Relaxed structures: ZnS/ZnS0.5Te0.5 on ZnS0.75Te0.25(001)

Each layer is strained to the substrate's lattice, and an alloy is one quasirandom cell.

Bulk ZnS, strained in its (001) plane (ZnS), relaxed in r2SCAN+rVV10:
{"group": "Imm2", "cell": {"a": 3.924, "b": 3.924, "c": 5.144}, "sites": [["S", "2b", 0, 0.5, 0.8749], ["Zn", "2a", 0, 0, 0.1251]]}

Bulk ZnS0.5Te0.5, strained in its (001) plane (8 S, 8 Te and 16 Zn atoms), relaxed in r2SCAN+rVV10:
32
Lattice="7.8489 0 0 0 7.8489 0 0 0 11.817" pbc="T T T"
Zn 7.685 3.753 0.742
Zn 7.846 0.138 0.914
Zn 4.126 3.921 0.94
Zn 3.917 0.017 1.092
S 5.938 0.049 2.301
S 1.903 0.065 2.307
Te 1.921 3.889 2.292
S 5.968 3.871 2.326
Zn 6.03 5.895 3.534
Zn 5.905 1.946 3.696
Zn 1.788 6.06 3.693
Zn 1.955 1.818 3.852
S 3.978 1.881 5.06
S 7.802 1.912 5.086
Te 3.959 5.927 5.093
S 7.783 5.945 5.078
Zn 7.831 3.933 6.295
Zn 3.927 3.724 6.446
Zn 7.711 0.004 6.469
Zn 4.095 0.163 6.642
Te 1.927 0.052 8.048
S 5.955 0.076 8.023
Te 1.909 3.862 8.026
Te 5.926 3.887 8.045
Zn 5.886 6.081 9.413
Zn 6.041 1.804 9.602
Zn 1.98 5.872 9.602
Zn 1.767 1.964 9.787
Te 3.959 1.922 11.159
S 7.771 1.894 11.178
Te 3.99 5.94 11.178
Te 7.797 5.922 11.154

A superlattice of the two layers (38 S, 10 Te and 48 Zn atoms), relaxed in r2SCAN:
96
Lattice="7.8489 0 0 0 7.8489 0 0 0 33.1587" pbc="T T T"
Zn 7.846 3.917 0.522
Zn 7.822 0.005 0.556
Zn 3.925 3.793 0.628
Zn 3.952 0.117 0.668
S 1.936 0.02 1.889
S 5.915 0.023 1.937
S 1.935 3.902 1.881
S 5.911 3.9 1.892
Zn 1.931 1.962 3.213
Zn 5.916 1.972 3.242
Zn 1.959 5.886 3.179
Zn 5.889 5.876 3.191
S 3.918 1.965 4.494
S 0.003 5.883 4.5
S 3.921 5.884 4.484
S 0.006 1.966 4.55
Zn 0.001 3.937 5.829
Zn 3.923 3.926 5.798
Zn 0 7.836 5.822
Zn 3.924 7.847 5.795
S 1.969 3.929 7.114
S 5.88 3.928 7.115
S 1.968 7.845 7.113
S 5.88 7.846 7.114
Zn 1.964 1.964 8.412
Zn 5.885 1.962 8.42
Zn 1.965 5.885 8.419
Zn 5.884 5.887 8.423
S 0.005 1.966 9.718
S 3.92 1.966 9.72
S 0.003 5.884 9.719
S 3.921 5.883 9.72
Zn 0.014 0 11.017
Zn 0.002 3.925 11.029
Zn 3.923 3.927 11.026
Zn 3.912 7.846 11.013
S 1.966 3.931 12.341
S 5.884 3.929 12.33
S 1.966 7.843 12.334
S 5.884 7.844 12.283
Zn 5.868 1.934 13.59
Zn 1.979 1.962 13.629
Zn 5.886 5.915 13.611
Zn 1.964 5.887 13.661
S 3.946 1.938 14.938
S 7.827 1.934 14.883
S 3.949 5.914 14.949
S 7.827 5.911 14.937
Zn 4.057 3.924 16.205
Zn 7.733 3.892 16.152
Zn 3.928 0.002 16.313
Zn 7.845 0.031 16.263
S 1.937 0.037 17.619
S 5.91 0.024 17.605
S 5.917 3.893 17.621
Te 1.946 3.906 17.69
Zn 5.993 5.89 18.873
Zn 5.898 1.946 18.992
Zn 1.815 6.08 19.074
Zn 1.956 1.791 19.183
S 3.984 1.876 20.408
S 7.792 1.905 20.417
S 7.772 5.949 20.417
Te 3.968 5.927 20.49
Zn 7.827 3.931 21.648
Zn 7.712 0.003 21.833
Zn 3.928 3.706 21.824
Zn 4.101 0.172 22.019
Te 1.926 0.05 23.429
S 5.96 0.08 23.407
Te 1.903 3.858 23.403
Te 5.931 3.886 23.425
Zn 5.887 6.084 24.808
Zn 6.044 1.807 24.998
Zn 1.983 5.867 24.998
Zn 1.77 1.962 25.18
Te 3.964 1.919 26.568
S 7.774 1.887 26.581
Te 3.994 5.945 26.586
Te 7.797 5.931 26.56
Zn 7.676 3.752 27.959
Zn 7.846 0.142 28.166
Zn 4.145 3.923 28.17
Zn 3.919 0.02 28.342
Te 1.919 3.883 29.493
S 1.901 0.072 29.574
S 5.943 0.057 29.575
S 5.977 3.868 29.578
Zn 6.054 5.893 30.812
Zn 1.761 6.029 30.919
Zn 5.902 1.953 30.996
Zn 1.959 1.859 31.107
Te 3.937 5.9 32.298
S 3.955 1.936 32.364
S 7.826 1.941 32.378
S 7.808 5.909 32.372
